Relaxed structures from a DFT study of H at the coincidence interface of Ir(111) with two sheets of graphene

They can include metastable forms and reference structures, such as a clean host or a free molecule. Learned potentials proposed many of the starting structures, and made any amorphous part.

A periodic cell (C64HIr78), relaxed in r2SCAN+rVV10 with the first 45 atoms held:
143
Lattice="9.4881 2.3477 0 -6.7772 7.0431 0 0 0 21.2201" pbc="T T T"
C 3.05 2.923 15.639
C 5.421 3.511 15.639
C 4.066 3.901 15.63
C 3.727 5.27 15.639
C 1.017 0.967 15.684
C 3.389 1.554 15.655
C 5.76 2.142 15.655
C 0.678 2.336 15.676
C -0.678 2.728 15.681
C 8.132 2.728 15.684
C 1.695 3.314 15.655
C -1.017 4.097 15.677
C 7.792 4.097 15.676
C -2.373 4.488 15.678
C 6.437 4.489 15.655
C 1.356 4.683 15.658
C 0 5.075 15.678
C 2.372 5.661 15.655
C -2.712 5.858 15.677
C 6.098 5.858 15.658
C -4.067 6.249 15.681
C 4.743 6.248 15.655
C -0.339 6.445 15.677
C -1.695 6.837 15.678
C 2.033 7.031 15.676
C 0.677 7.423 15.681
C -4.405 7.619 15.676
C 4.404 7.618 15.676
C 3.049 8.009 15.684
C -2.033 8.207 15.658
C 0.338 8.793 15.676
C 2.71 9.379 15.696
Ir -1.356 2.334 19.129
Ir 1.353 2.339 19.13
Ir 4.063 2.337 19.133
Ir 6.775 2.333 19.13
Ir -2.71 4.682 19.129
Ir 0 4.686 19.129
Ir 2.712 4.686 19.133
Ir 5.422 4.681 19.133
Ir -4.069 7.033 19.129
Ir -1.358 7.031 19.129
Ir 1.357 7.033 19.129
Ir 4.069 7.032 19.13
Ir 2.71 9.379 19.128
Ir -0.002 1.554 0.08
Ir 2.708 1.554 0.079
Ir 5.42 1.554 0.079
Ir -1.357 3.902 0.079
Ir 1.353 3.902 0.079
Ir 4.065 3.903 0.08
Ir 6.777 3.902 0.08
Ir -2.713 6.25 0.078
Ir -5.424 6.25 0.079
Ir -0.002 6.25 0.079
Ir 2.709 6.251 0.079
Ir 5.421 6.25 0.079
Ir 1.354 8.598 0.08
Ir 1.355 0.772 2.28
Ir -2.714 3.119 2.28
Ir 0 3.119 2.28
Ir 2.71 3.119 2.279
Ir 5.42 3.119 2.279
Ir 8.13 3.118 2.281
Ir -4.068 5.468 2.28
Ir -1.357 5.468 2.279
Ir 1.355 5.467 2.28
Ir 4.065 5.466 2.279
Ir -2.713 7.815 2.279
Ir -0.003 7.815 2.279
Ir 2.709 7.814 2.28
Ir -1.355 2.336 4.502
Ir 1.354 2.335 4.505
Ir 4.065 2.335 4.505
Ir 6.776 2.335 4.505
Ir -2.713 4.68 4.503
Ir -0.004 4.684 4.502
Ir 2.709 4.683 4.504
Ir 5.42 4.682 4.504
Ir -4.068 7.03 4.505
Ir -1.357 7.03 4.505
Ir 1.354 7.03 4.505
Ir 4.064 7.03 4.504
Ir 2.71 9.377 4.505
Ir 0.001 1.552 6.703
Ir 2.712 1.553 6.708
Ir 5.418 1.554 6.709
Ir -1.357 3.9 6.704
Ir 1.357 3.898 6.701
Ir 4.064 3.897 6.708
Ir 6.773 3.899 6.701
Ir -5.422 6.247 6.703
Ir -2.712 6.25 6.703
Ir -0.003 6.249 6.705
Ir 2.71 6.245 6.703
Ir 5.419 6.244 6.704
Ir 1.352 8.595 6.703
Ir 1.339 0.756 8.872
Ir -2.712 3.122 8.874
Ir -0.003 3.115 8.873
Ir 2.671 3.133 8.893
Ir 5.454 3.145 8.893
Ir 8.132 3.121 8.87
Ir -4.071 5.461 8.873
Ir -1.354 5.463 8.875
Ir 1.35 5.466 8.874
Ir 4.059 5.482 8.876
Ir -2.711 7.769 8.894
Ir 0.013 7.809 8.875
Ir 2.705 7.814 8.872
H 4.064 2.328 9.855
C -1.997 3.147 12.347
C -3.353 3.539 12.34
C -0.981 4.125 12.344
C 1.391 4.712 12.346
C -3.692 4.909 12.343
C 5.119 4.908 12.348
C 3.763 5.3 12.344
C -1.319 5.495 12.337
C -2.676 5.887 12.349
C 1.053 6.083 12.345
C -0.302 6.473 12.348
C 0.036 0.017 12.386
C 2.407 0.605 12.379
C 4.78 1.191 12.377
C -0.303 1.386 12.38
C -1.658 1.777 12.368
C 7.153 1.778 12.375
C 2.068 1.974 12.38
C 0.713 2.364 12.372
C 4.441 2.561 12.387
C 3.085 2.952 12.376
C 6.814 3.147 12.372
C 5.458 3.538 12.366
C 0.374 3.734 12.351
C 2.747 4.322 12.354
C -5.047 5.301 12.359
C -5.386 6.67 12.378
C 3.425 6.67 12.353
C 2.07 7.061 12.36
C -3.014 7.256 12.366
C -0.641 7.843 12.363
C 1.731 8.43 12.377

A periodic cell (C64HIr78), relaxed in r2SCAN+rVV10 with the first 45 atoms held:
143
Lattice="9.4881 2.3477 0 -6.7772 7.0431 0 0 0 21.2201" pbc="T T T"
C 3.05 2.923 15.639
C 5.421 3.511 15.639
C 4.066 3.901 15.63
C 3.727 5.27 15.639
C 1.017 0.967 15.684
C 3.389 1.554 15.655
C 5.76 2.142 15.655
C 0.678 2.336 15.676
C -0.678 2.728 15.681
C 8.132 2.728 15.684
C 1.695 3.314 15.655
C -1.017 4.097 15.677
C 7.792 4.097 15.676
C -2.373 4.488 15.678
C 6.437 4.489 15.655
C 1.356 4.683 15.658
C 0 5.075 15.678
C 2.372 5.661 15.655
C -2.712 5.858 15.677
C 6.098 5.858 15.658
C -4.067 6.249 15.681
C 4.743 6.248 15.655
C -0.339 6.445 15.677
C -1.695 6.837 15.678
C 2.033 7.031 15.676
C 0.677 7.423 15.681
C -4.405 7.619 15.676
C 4.404 7.618 15.676
C 3.049 8.009 15.684
C -2.033 8.207 15.658
C 0.338 8.793 15.676
C 2.71 9.379 15.696
Ir -1.356 2.334 19.129
Ir 1.353 2.339 19.13
Ir 4.063 2.337 19.133
Ir 6.775 2.333 19.13
Ir -2.71 4.682 19.129
Ir 0 4.686 19.129
Ir 2.712 4.686 19.133
Ir 5.422 4.681 19.133
Ir -4.069 7.033 19.129
Ir -1.358 7.031 19.129
Ir 1.357 7.033 19.129
Ir 4.069 7.032 19.13
Ir 2.71 9.379 19.128
Ir -0.002 1.554 0.08
Ir 2.708 1.555 0.079
Ir 5.42 1.554 0.079
Ir -1.357 3.902 0.078
Ir 1.354 3.903 0.079
Ir 4.065 3.903 0.082
Ir 6.776 3.902 0.08
Ir -2.713 6.25 0.078
Ir -5.423 6.25 0.08
Ir -0.001 6.251 0.079
Ir 2.71 6.251 0.081
Ir 5.42 6.25 0.08
Ir 1.355 8.598 0.079
Ir 1.354 0.772 2.281
Ir -2.71 3.119 2.279
Ir -0.001 3.119 2.28
Ir 2.708 3.118 2.28
Ir 5.42 3.119 2.28
Ir 8.132 3.12 2.28
Ir -4.067 5.467 2.28
Ir -1.356 5.467 2.278
Ir 1.354 5.468 2.28
Ir 4.065 5.467 2.283
Ir -2.713 7.814 2.279
Ir -0.001 7.815 2.279
Ir 2.709 7.817 2.281
Ir -1.358 2.336 4.508
Ir 1.355 2.336 4.508
Ir 4.066 2.336 4.503
Ir 6.776 2.335 4.503
Ir -2.713 4.684 4.504
Ir -0.002 4.683 4.503
Ir 2.71 4.683 4.505
Ir 5.42 4.683 4.505
Ir -4.067 7.031 4.503
Ir -1.357 7.03 4.505
Ir 1.354 7.029 4.505
Ir 4.066 7.03 4.505
Ir 2.71 9.377 4.508
Ir -0.001 1.552 6.708
Ir 2.708 1.554 6.703
Ir 5.421 1.553 6.702
Ir -1.356 3.897 6.704
Ir 1.353 3.896 6.704
Ir 4.065 3.899 6.704
Ir 6.78 3.901 6.703
Ir -2.712 6.249 6.704
Ir -0.002 6.247 6.704
Ir 2.71 6.247 6.705
Ir 5.421 6.247 6.705
Ir -5.425 6.251 6.704
Ir 1.356 8.597 6.703
Ir 1.392 0.751 8.9
Ir -2.729 3.126 8.872
Ir 2.725 3.127 8.872
Ir 5.421 3.119 8.875
Ir 8.099 3.096 8.899
Ir -0.003 3.159 8.901
Ir -4.069 5.465 8.874
Ir -1.359 5.466 8.875
Ir 1.351 5.466 8.875
Ir 4.063 5.465 8.877
Ir -2.712 7.813 8.874
Ir -0.004 7.816 8.873
Ir 2.708 7.795 8.868
H 0.001 1.552 9.852
C 4.776 1.189 12.337
C 4.437 2.558 12.332
C 3.081 2.95 12.338
C -3.357 3.536 12.339
C 5.454 3.536 12.335
C 2.743 4.319 12.335
C 1.387 4.71 12.345
C -3.696 4.907 12.342
C 5.115 4.906 12.331
C 3.759 5.298 12.328
C -1.323 5.493 12.335
C -2.68 5.885 12.341
C 1.049 6.08 12.344
C -0.306 6.471 12.342
C -3.019 7.254 12.344
C -0.645 7.841 12.343
C 0.032 0.015 12.417
C 2.403 0.603 12.375
C -0.307 1.384 12.423
C -1.663 1.775 12.393
C 7.149 1.776 12.372
C 2.064 1.972 12.377
C 0.709 2.362 12.402
C -2.001 3.144 12.361
C 6.81 3.145 12.369
C 0.37 3.732 12.368
C -0.985 4.123 12.358
C -5.052 5.299 12.363
C -5.39 6.668 12.393
C 3.421 6.668 12.353
C 2.066 7.059 12.363
C 1.727 8.428 12.39

A periodic cell (C64HIr77), relaxed in r2SCAN+rVV10 with the first 45 atoms held:
142
Lattice="9.4881 2.3477 0 -6.7772 7.0431 0 0 0 21.2201" pbc="T T T"
C 3.05 2.923 15.639
C 5.421 3.511 15.639
C 4.066 3.901 15.63
C 3.727 5.27 15.639
C 1.017 0.967 15.684
C 3.389 1.554 15.655
C 5.76 2.142 15.655
C 0.678 2.336 15.676
C -0.678 2.728 15.681
C 8.132 2.728 15.684
C 1.695 3.314 15.655
C -1.017 4.097 15.677
C 7.792 4.097 15.676
C -2.373 4.488 15.678
C 6.437 4.489 15.655
C 1.356 4.683 15.658
C 0 5.075 15.678
C 2.372 5.661 15.655
C -2.712 5.858 15.677
C 6.098 5.858 15.658
C -4.067 6.249 15.681
C 4.743 6.248 15.655
C -0.339 6.445 15.677
C -1.695 6.837 15.678
C 2.033 7.031 15.676
C 0.677 7.423 15.681
C -4.405 7.619 15.676
C 4.404 7.618 15.676
C 3.049 8.009 15.684
C -2.033 8.207 15.658
C 0.338 8.793 15.676
C 2.71 9.379 15.696
Ir -1.356 2.334 19.129
Ir 1.353 2.339 19.13
Ir 4.063 2.337 19.133
Ir 6.775 2.333 19.13
Ir -2.71 4.682 19.129
Ir 0 4.686 19.129
Ir 2.712 4.686 19.133
Ir 5.422 4.681 19.133
Ir -4.069 7.033 19.129
Ir -1.358 7.031 19.129
Ir 1.357 7.033 19.129
Ir 4.069 7.032 19.13
Ir 2.71 9.379 19.128
Ir 0 1.554 0.08
Ir 2.71 1.557 0.088
Ir 5.419 1.554 0.087
Ir -1.356 3.902 0.078
Ir 1.356 3.905 0.078
Ir 4.068 3.901 0.089
Ir 6.778 3.899 0.079
Ir 5.422 6.25 0.08
Ir -5.423 6.251 0.077
Ir -2.715 6.251 0.079
Ir -0.001 6.252 0.078
Ir 2.71 6.252 0.077
Ir 1.355 8.598 0.079
Ir 1.355 0.772 2.279
Ir -2.712 3.121 2.279
Ir 0 3.119 2.278
Ir 2.712 3.13 2.291
Ir 5.431 3.116 2.292
Ir 8.136 3.119 2.281
Ir -4.068 5.466 2.279
Ir -1.355 5.467 2.278
Ir 1.356 5.469 2.279
Ir 4.068 5.469 2.279
Ir -2.719 7.81 2.29
Ir 0.002 7.814 2.279
Ir 2.712 7.815 2.286
Ir -1.354 2.334 4.505
Ir 1.354 2.332 4.508
Ir 4.067 2.331 4.513
Ir 6.78 2.337 4.507
Ir -2.711 4.685 4.508
Ir 0.003 4.685 4.505
Ir 2.711 4.683 4.503
Ir 5.421 4.687 4.511
Ir -4.063 7.03 4.503
Ir -1.344 7.033 4.499
Ir 1.362 7.036 4.512
Ir 4.062 7.032 4.508
Ir 2.714 9.373 4.511
Ir 0.003 1.523 6.715
Ir 2.713 1.552 6.697
Ir 5.422 1.555 6.696
Ir -1.355 3.902 6.701
Ir 1.36 3.901 6.69
Ir 4.066 3.907 6.694
Ir 6.774 3.905 6.692
Ir -5.444 6.228 6.748
Ir -2.71 6.25 6.689
Ir 0.024 6.266 6.714
Ir 5.396 6.263 6.716
Ir 2.706 6.281 6.753
Ir 1.39 8.584 6.764
Ir 8.123 3.156 8.848
Ir 1.376 0.81 8.852
Ir -2.701 3.099 8.88
Ir 0.02 3.121 8.877
Ir 2.698 3.128 8.867
Ir 5.442 3.128 8.871
Ir 1.318 5.435 8.851
Ir 4.07 5.422 8.88
Ir -4.028 5.474 8.871
Ir -1.359 5.484 8.881
Ir -2.707 7.793 8.869
Ir -0.036 7.82 8.854
H 4.073 7.03 9.646
C -0.385 1.342 12.343
C 1.987 1.929 12.333
C 0.631 2.32 12.338
C 4.36 2.516 12.316
C 3.004 2.907 12.317
C -2.078 3.102 12.328
C 6.733 3.102 12.328
C 5.377 3.494 12.315
C 0.293 3.689 12.326
C -1.062 4.08 12.328
C 7.748 4.08 12.336
C 2.665 4.277 12.318
C 1.31 4.668 12.319
C -3.773 4.864 12.338
C 5.038 4.864 12.321
C 3.682 5.256 12.32
C -1.401 5.45 12.32
C -2.757 5.842 12.334
C 6.054 5.842 12.329
C 0.972 6.038 12.315
C -0.384 6.429 12.32
C -5.468 6.625 12.345
C 3.344 6.626 12.337
C 1.989 7.016 12.327
C -3.096 7.212 12.33
C -4.452 7.603 12.339
C 4.359 7.604 12.347
C -0.723 7.798 12.32
C -2.079 8.19 12.321
C 1.65 8.385 12.332
C 0.294 8.776 12.326
C 2.665 9.363 12.342

A periodic cell (C64HIr78), relaxed in r2SCAN+rVV10 with the first 45 atoms held:
143
Lattice="9.4881 2.3477 0 -6.7772 7.0431 0 0 0 21.2201" pbc="T T T"
C 3.05 2.923 15.639
C 5.421 3.511 15.639
C 4.066 3.901 15.63
C 3.727 5.27 15.639
C 1.017 0.967 15.684
C 3.389 1.554 15.655
C 5.76 2.142 15.655
C 0.678 2.336 15.676
C -0.678 2.728 15.681
C 8.132 2.728 15.684
C 1.695 3.314 15.655
C -1.017 4.097 15.677
C 7.792 4.097 15.676
C -2.373 4.488 15.678
C 6.437 4.489 15.655
C 1.356 4.683 15.658
C 0 5.075 15.678
C 2.372 5.661 15.655
C -2.712 5.858 15.677
C 6.098 5.858 15.658
C -4.067 6.249 15.681
C 4.743 6.248 15.655
C -0.339 6.445 15.677
C -1.695 6.837 15.678
C 2.033 7.031 15.676
C 0.677 7.423 15.681
C -4.405 7.619 15.676
C 4.404 7.618 15.676
C 3.049 8.009 15.684
C -2.033 8.207 15.658
C 0.338 8.793 15.676
C 2.71 9.379 15.696
Ir -1.356 2.334 19.129
Ir 1.353 2.339 19.13
Ir 4.063 2.337 19.133
Ir 6.775 2.333 19.13
Ir -2.71 4.682 19.129
Ir 0 4.686 19.129
Ir 2.712 4.686 19.133
Ir 5.422 4.681 19.133
Ir -4.069 7.033 19.129
Ir -1.358 7.031 19.129
Ir 1.357 7.033 19.129
Ir 4.069 7.032 19.13
Ir 2.71 9.379 19.128
Ir -0.001 1.554 0.08
Ir 2.71 1.555 0.079
Ir 5.421 1.554 0.079
Ir -1.356 3.903 0.08
Ir 1.354 3.903 0.079
Ir 4.066 3.902 0.081
Ir 6.777 3.902 0.079
Ir -2.711 6.25 0.08
Ir -5.422 6.251 0.08
Ir -0.001 6.25 0.08
Ir 2.71 6.251 0.079
Ir 5.422 6.251 0.079
Ir 1.355 8.598 0.08
Ir 1.356 0.772 2.279
Ir -2.712 3.118 2.279
Ir 0 3.119 2.28
Ir 2.711 3.12 2.279
Ir 5.422 3.119 2.279
Ir 8.133 3.119 2.279
Ir -4.066 5.467 2.28
Ir -1.355 5.467 2.282
Ir 1.357 5.467 2.279
Ir 4.067 5.467 2.279
Ir -2.711 7.816 2.28
Ir 0.001 7.815 2.28
Ir 2.712 7.815 2.279
Ir -1.353 2.336 4.504
Ir 1.357 2.335 4.502
Ir 4.067 2.334 4.507
Ir 6.778 2.335 4.502
Ir -2.71 4.683 4.505
Ir 0 4.683 4.505
Ir 2.71 4.683 4.507
Ir 5.424 4.683 4.506
Ir -4.066 7.029 4.504
Ir -1.354 7.03 4.506
Ir 1.355 7.031 4.504
Ir 4.067 7.03 4.502
Ir 2.712 9.378 4.505
Ir 0.003 1.552 6.701
Ir 2.715 1.554 6.703
Ir 5.42 1.557 6.704
Ir -1.354 3.899 6.706
Ir 1.362 3.9 6.704
Ir 4.067 3.9 6.707
Ir 6.775 3.902 6.703
Ir -5.421 6.246 6.702
Ir -2.71 6.248 6.706
Ir 0.002 6.248 6.706
Ir 2.712 6.244 6.703
Ir 5.421 6.243 6.704
Ir 1.356 8.596 6.702
Ir 1.357 0.767 8.87
Ir -2.695 3.129 8.871
Ir 0.005 3.116 8.874
Ir 2.68 3.091 8.902
Ir 5.461 3.103 8.902
Ir 8.136 3.121 8.87
Ir -4.069 5.463 8.874
Ir -1.355 5.465 8.877
Ir 1.338 5.473 8.872
Ir 4.061 5.506 8.902
Ir -2.709 7.794 8.871
Ir 0.001 7.818 8.874
Ir 2.707 7.814 8.87
H 4.066 3.904 9.85
C -1.005 4.101 12.345
C -1.343 5.472 12.334
C -2.7 5.863 12.344
C -0.326 6.45 12.345
C -0.327 1.362 12.379
C -1.683 1.753 12.37
C 2.044 1.95 12.371
C 0.689 2.34 12.37
C 4.417 2.536 12.367
C 3.061 2.928 12.367
C -2.021 3.123 12.351
C 6.79 3.123 12.371
C -3.377 3.515 12.352
C 5.434 3.515 12.366
C 0.35 3.71 12.352
C 2.723 4.298 12.367
C 1.367 4.689 12.353
C -3.716 4.885 12.351
C 5.095 4.885 12.366
C -5.072 5.277 12.369
C 3.739 5.276 12.366
C 1.029 6.059 12.351
C -5.41 6.646 12.378
C 3.401 6.647 12.37
C -6.766 7.037 12.387
C 2.046 7.037 12.369
C -3.038 7.233 12.351
C -4.395 7.624 12.369
C -0.665 7.819 12.351
C -2.021 8.211 12.353
C 1.707 8.406 12.379
C 0.352 8.797 12.37

A periodic cell (C64HIr78), relaxed in r2SCAN+rVV10 with the first 45 atoms held:
143
Lattice="9.4881 2.3477 0 -6.7772 7.0431 0 0 0 21.2201" pbc="T T T"
C 3.05 2.923 15.639
C 5.421 3.511 15.639
C 4.066 3.901 15.63
C 3.727 5.27 15.639
C 1.017 0.967 15.684
C 3.389 1.554 15.655
C 5.76 2.142 15.655
C 0.678 2.336 15.676
C -0.678 2.728 15.681
C 8.132 2.728 15.684
C 1.695 3.314 15.655
C -1.017 4.097 15.677
C 7.792 4.097 15.676
C -2.373 4.488 15.678
C 6.437 4.489 15.655
C 1.356 4.683 15.658
C 0 5.075 15.678
C 2.372 5.661 15.655
C -2.712 5.858 15.677
C 6.098 5.858 15.658
C -4.067 6.249 15.681
C 4.743 6.248 15.655
C -0.339 6.445 15.677
C -1.695 6.837 15.678
C 2.033 7.031 15.676
C 0.677 7.423 15.681
C -4.405 7.619 15.676
C 4.404 7.618 15.676
C 3.049 8.009 15.684
C -2.033 8.207 15.658
C 0.338 8.793 15.676
C 2.71 9.379 15.696
Ir -1.356 2.334 19.129
Ir 1.353 2.339 19.13
Ir 4.063 2.337 19.133
Ir 6.775 2.333 19.13
Ir -2.71 4.682 19.129
Ir 0 4.686 19.129
Ir 2.712 4.686 19.133
Ir 5.422 4.681 19.133
Ir -4.069 7.033 19.129
Ir -1.358 7.031 19.129
Ir 1.357 7.033 19.129
Ir 4.069 7.032 19.13
Ir 2.71 9.379 19.128
Ir -0.001 1.554 0.078
Ir 2.709 1.554 0.077
Ir 5.42 1.554 0.078
Ir -1.356 3.901 0.077
Ir 1.354 3.903 0.081
Ir 4.064 3.901 0.082
Ir 6.776 3.901 0.077
Ir -5.423 6.25 0.078
Ir -2.712 6.249 0.078
Ir -0.001 6.25 0.076
Ir 2.711 6.25 0.081
Ir 5.421 6.25 0.077
Ir 1.355 8.597 0.078
Ir 1.354 0.77 2.277
Ir -2.711 3.118 2.276
Ir -0.002 3.117 2.276
Ir 2.709 3.116 2.279
Ir 5.423 3.118 2.276
Ir 8.132 3.119 2.279
Ir -4.067 5.467 2.278
Ir -1.356 5.465 2.278
Ir 1.354 5.468 2.278
Ir 4.068 5.466 2.278
Ir -2.711 7.814 2.278
Ir -0.001 7.814 2.277
Ir 2.709 7.816 2.277
Ir -1.357 2.334 4.503
Ir 1.363 2.34 4.489
Ir 4.066 2.333 4.504
Ir 6.776 2.333 4.503
Ir -2.712 4.681 4.503
Ir -0.001 4.681 4.505
Ir 2.71 4.682 4.511
Ir 5.412 4.686 4.489
Ir -4.067 7.03 4.503
Ir -1.356 7.029 4.503
Ir 1.356 7.019 4.49
Ir 4.066 7.03 4.505
Ir 2.712 9.377 4.503
Ir 0 1.551 6.698
Ir 2.708 1.55 6.704
Ir 5.428 1.552 6.701
Ir -1.357 3.891 6.702
Ir 1.352 3.894 6.707
Ir 4.071 3.895 6.706
Ir 6.777 3.897 6.698
Ir -5.426 6.249 6.701
Ir -2.711 6.245 6.702
Ir 0.001 6.249 6.705
Ir 2.711 6.249 6.706
Ir 5.424 6.241 6.704
Ir 1.356 8.592 6.697
Ir 1.367 0.767 8.866
Ir -2.717 3.124 8.869
Ir 0.006 3.124 8.87
Ir 2.71 3.113 8.876
Ir 5.411 3.117 8.87
Ir 8.133 3.112 8.888
Ir -4.069 5.464 8.872
Ir -1.359 5.46 8.875
Ir 1.354 5.465 8.875
Ir 4.065 5.46 8.875
Ir -2.708 7.809 8.873
Ir -0.007 7.801 8.867
Ir 2.714 7.799 8.867
H 8.136 3.073 10.446
C 3.046 3.002 12.341
C 2.708 4.372 12.34
C 1.353 4.763 12.347
C 3.725 5.35 12.34
C -1.358 5.545 12.345
C 2.368 0.655 12.379
C 4.741 1.241 12.357
C 7.114 1.828 12.437
C 2.029 2.023 12.375
C 0.674 2.414 12.41
C 4.403 2.61 12.353
C -2.036 3.197 12.401
C 6.774 3.197 12.448
C -3.392 3.588 12.367
C 5.42 3.588 12.379
C 0.336 3.784 12.374
C -1.02 4.175 12.374
C -3.73 4.959 12.353
C 5.081 4.958 12.359
C -5.086 5.351 12.375
C -2.714 5.937 12.35
C 1.015 6.133 12.36
C -0.341 6.524 12.36
C -5.425 6.72 12.408
C 3.386 6.72 12.367
C 2.031 7.112 12.388
C -3.053 7.306 12.35
C -0.679 7.893 12.378
C 1.692 8.48 12.444
C -0.002 0.067 12.462
C -0.341 1.437 12.472
C -1.698 1.829 12.467

A periodic cell (C64HIr78), relaxed in r2SCAN+rVV10 with the first 45 atoms held:
143
Lattice="9.4881 2.3477 0 -6.7772 7.0431 0 0 0 21.2201" pbc="T T T"
C 3.05 2.923 15.639
C 5.421 3.511 15.639
C 4.066 3.901 15.63
C 3.727 5.27 15.639
C 1.017 0.967 15.684
C 3.389 1.554 15.655
C 5.76 2.142 15.655
C 0.678 2.336 15.676
C -0.678 2.728 15.681
C 8.132 2.728 15.684
C 1.695 3.314 15.655
C -1.017 4.097 15.677
C 7.792 4.097 15.676
C -2.373 4.488 15.678
C 6.437 4.489 15.655
C 1.356 4.683 15.658
C 0 5.075 15.678
C 2.372 5.661 15.655
C -2.712 5.858 15.677
C 6.098 5.858 15.658
C -4.067 6.249 15.681
C 4.743 6.248 15.655
C -0.339 6.445 15.677
C -1.695 6.837 15.678
C 2.033 7.031 15.676
C 0.677 7.423 15.681
C -4.405 7.619 15.676
C 4.404 7.618 15.676
C 3.049 8.009 15.684
C -2.033 8.207 15.658
C 0.338 8.793 15.676
C 2.71 9.379 15.696
Ir -1.356 2.334 19.129
Ir 1.353 2.339 19.13
Ir 4.063 2.337 19.133
Ir 6.775 2.333 19.13
Ir -2.71 4.682 19.129
Ir 0 4.686 19.129
Ir 2.712 4.686 19.133
Ir 5.422 4.681 19.133
Ir -4.069 7.033 19.129
Ir -1.358 7.031 19.129
Ir 1.357 7.033 19.129
Ir 4.069 7.032 19.13
Ir 2.71 9.379 19.128
Ir -0.002 1.554 0.08
Ir 2.708 1.554 0.08
Ir 5.421 1.554 0.079
Ir -1.357 3.902 0.079
Ir 1.353 3.903 0.079
Ir 4.064 3.903 0.08
Ir 6.777 3.902 0.079
Ir -2.713 6.249 0.078
Ir -5.424 6.25 0.081
Ir -0.001 6.251 0.078
Ir 2.709 6.252 0.081
Ir 5.42 6.251 0.079
Ir 1.355 8.598 0.081
Ir 1.354 0.771 2.28
Ir -2.712 3.12 2.279
Ir -0.002 3.119 2.28
Ir 2.709 3.119 2.278
Ir 5.42 3.119 2.278
Ir 8.131 3.121 2.28
Ir -4.066 5.466 2.279
Ir -1.357 5.466 2.279
Ir 1.352 5.466 2.28
Ir 4.064 5.466 2.28
Ir -2.712 7.814 2.278
Ir -0.002 7.815 2.28
Ir 2.709 7.815 2.283
Ir -1.357 2.334 4.507
Ir 1.354 2.335 4.502
Ir 4.065 2.335 4.504
Ir 6.775 2.333 4.504
Ir -2.714 4.683 4.507
Ir -0.001 4.683 4.507
Ir 2.71 4.683 4.503
Ir 5.421 4.682 4.501
Ir -4.069 7.031 4.504
Ir -1.358 7.03 4.502
Ir 1.354 7.031 4.505
Ir 4.064 7.03 4.505
Ir 2.71 9.377 4.506
Ir -0.004 1.556 6.703
Ir 2.71 1.553 6.702
Ir 5.419 1.552 6.702
Ir -1.357 3.9 6.708
Ir 1.352 3.901 6.703
Ir 4.066 3.899 6.701
Ir 6.777 3.902 6.703
Ir -5.423 6.247 6.704
Ir -2.712 6.244 6.704
Ir -0.004 6.243 6.704
Ir 2.709 6.246 6.704
Ir 5.424 6.247 6.703
Ir 1.353 8.595 6.704
Ir 1.355 0.769 8.871
Ir -2.747 3.094 8.902
Ir 0.038 3.1 8.901
Ir 2.711 3.117 8.874
Ir 5.42 3.119 8.874
Ir 8.133 3.102 8.867
Ir -4.088 5.47 8.87
Ir -1.361 5.507 8.902
Ir 1.366 5.477 8.871
Ir 4.063 5.463 8.875
Ir -2.715 7.812 8.874
Ir -0.005 7.816 8.874
Ir 2.705 7.813 8.872
H -1.363 3.899 9.849
C 4.482 2.525 12.332
C 3.126 2.916 12.335
C 5.5 3.503 12.338
C 2.788 4.286 12.335
C 5.161 4.873 12.342
C 3.805 5.264 12.332
C -0.6 7.807 12.348
C -1.956 8.199 12.341
C -0.262 1.351 12.394
C -1.617 1.741 12.388
C 2.109 1.938 12.361
C 0.754 2.329 12.383
C -1.956 3.111 12.391
C 6.856 3.111 12.363
C -3.311 3.503 12.364
C 0.416 3.698 12.38
C -0.94 4.089 12.398
C 1.432 4.677 12.354
C -3.65 4.873 12.363
C -5.006 5.265 12.363
C -1.278 5.459 12.372
C -2.634 5.851 12.366
C 1.095 6.047 12.354
C -0.261 6.438 12.361
C -5.345 6.634 12.377
C 3.466 6.635 12.352
C -6.7 7.025 12.387
C 2.111 7.025 12.359
C -2.973 7.221 12.351
C -4.329 7.612 12.365
C 1.773 8.395 12.374
C 0.417 8.785 12.362
